Relaxed point defects in MgS (P63mc)

Each is one defect in a periodic cell, named by the atoms that it adds and removes. Nearby atoms may have rearranged, and its site needn't be the most stable one. Unless it was free, the lattice is the bulk crystal's, which may come from another functional.

One Mg vacancy (Mg35S36, net moment 2 μB), relaxed in r2SCAN:
71
Lattice="-12.0861 0 0 6.043 -10.4668 0 0 0 12.9106" pbc="T T T"
Mg -2.007 -8.115 0.011
Mg 2.007 -8.115 0.011
Mg -8.083 -4.659 0.011
Mg -4.003 -4.659 0.011
Mg -10.091 -1.182 0.011
Mg -1.995 -1.182 0.011
S -6.043 -1.163 2.447
S -6.043 -8.141 2.476
S -2 -8.133 2.458
S 2 -8.133 2.458
S 0 -4.652 2.451
S -8.071 -4.643 2.458
S -4.015 -4.643 2.458
S -10.071 -1.179 2.458
S -2.015 -1.179 2.458
Mg -4.017 -9.311 3.176
Mg 0 -9.309 3.229
Mg 4.017 -9.311 3.176
Mg -6.043 -5.801 3.176
Mg -2.009 -5.812 3.231
Mg 2.009 -5.812 3.231
Mg -8.053 -2.323 3.229
Mg -4.034 -2.323 3.229
Mg 0 -2.332 3.231
S -4.03 -9.303 5.646
S 4.03 -9.303 5.646
S -6.043 -5.817 5.646
S 0 -9.306 5.684
S -2.013 -5.814 5.684
S 2.013 -5.814 5.684
S -8.056 -2.325 5.684
S -4.03 -2.325 5.684
S 0 -2.327 5.684
Mg -6.043 -8.141 6.418
Mg -2.02 -8.143 6.44
Mg 2.02 -8.143 6.44
Mg -8.053 -4.656 6.44
Mg -4.033 -4.656 6.44
Mg -10.073 -1.157 6.44
Mg -2.013 -1.157 6.44
Mg 0 -4.652 6.454
Mg -6.043 -1.163 6.457
S -6.043 -8.141 8.876
S -2.019 -8.143 8.899
S 2.019 -8.143 8.899
S -8.053 -4.655 8.899
S -4.033 -4.655 8.899
S 0 -4.652 8.905
S -10.072 -1.158 8.899
S -6.043 -1.163 8.911
S -2.014 -1.158 8.899
Mg -4.044 -9.295 9.676
Mg 0 -9.301 9.669
Mg 4.044 -9.295 9.676
Mg -6.043 -5.832 9.676
Mg -2.017 -5.816 9.665
Mg 2.017 -5.816 9.665
Mg -8.06 -2.327 9.669
Mg -4.026 -2.327 9.669
Mg 0 -2.323 9.665
S -3.941 -9.354 12.123
S 3.941 -9.354 12.123
S 0 -9.304 12.128
S -2.004 -5.809 12.122
S 2.004 -5.809 12.122
S -6.043 -5.714 12.123
S -8.057 -2.326 12.128
S -4.029 -2.326 12.128
S 0 -2.338 12.122
Mg 0 -4.652 12.905
Mg -6.043 -1.163 12.901
